Relaxed structures: Fm-3m ErAs(100) on I4/mmm Gd2BiO2(001)

1 cell of ErAs(100) on 1 of Gd2BiO2(001), with [01-1] along [010]; the film is strained by −4.3% and −4.3% in the plane and +1.1% along its normal. The learned potential PET-MAD placed the film on the substrate, for up to three pairs of terminations. DFT then relaxed up to 6 Å on each side of the interface, with the rest of the substrate held and the rest of the film rigid, and the same atoms of each slab alone.

The interface (5 As, 2 Bi, 5 Er, 4 Gd and 4 O atoms), relaxed in r2SCAN+rVV10:
20
Lattice="3.8821 0 0 0 3.8821 0 0 0 40.32" pbc="T T F"
Bi 3.873 0 7.165
Gd 1.93 1.942 9.629
O 1.932 0.001 10.732
O 3.873 1.942 10.733
Gd 3.871 0.003 11.811
Bi 1.941 1.941 14.012
Gd 0 0.005 16.094
O 1.941 0.005 17.311
O 0 1.946 17.311
Gd 1.941 1.946 18.335
As 1.937 1.968 21.267
Er 3.878 0.026 21.614
As 3.878 0.027 24.335
Er 1.937 1.968 24.389
Er 3.878 0.027 27.231
As 1.937 1.968 27.231
As 3.876 0.029 30.145
Er 1.936 1.969 30.18
Er 3.877 0.031 33.004
As 1.936 1.972 33.187

The strained slab of Fm-3m ErAs(100) alone (5 As and 5 Er atoms), relaxed in r2SCAN+rVV10:
10
Lattice="3.8821 0 0 0 3.8821 0 0 0 25.6" pbc="T T F"
As 1.94 1.97 6.926
Er 3.881 0.029 7.106
As 3.881 0.029 9.922
Er 1.94 1.97 9.888
Er 3.881 0.03 12.801
As 1.94 1.971 12.801
As 3.879 0.031 15.716
Er 1.939 1.972 15.75
Er 3.88 0.034 18.575
As 1.94 1.974 18.758

The interface (5 As, 2 Bi, 5 Er, 4 Gd and 4 O atoms), relaxed in r2SCAN+rVV10:
20
Lattice="3.8821 0 0 0 3.8821 0 0 0 40.32" pbc="T T F"
Gd 1.939 1.944 7.152
O 1.94 0.002 8.106
O 3.88 1.944 8.103
Gd 3.878 0.002 9.326
Bi 1.941 1.941 11.376
Gd 3.877 0.006 13.531
O 1.936 0.006 14.675
O 3.877 1.948 14.675
Gd 1.936 1.947 15.788
Bi 3.869 0.016 18.22
As 1.901 1.986 21.314
Er 3.842 0.046 21.431
As 3.839 0.048 24.294
Er 1.898 1.99 24.257
Er 3.839 0.049 27.171
As 1.898 1.99 27.171
As 3.837 0.051 30.085
Er 1.896 1.992 30.12
Er 3.837 0.053 32.944
As 1.897 1.994 33.127
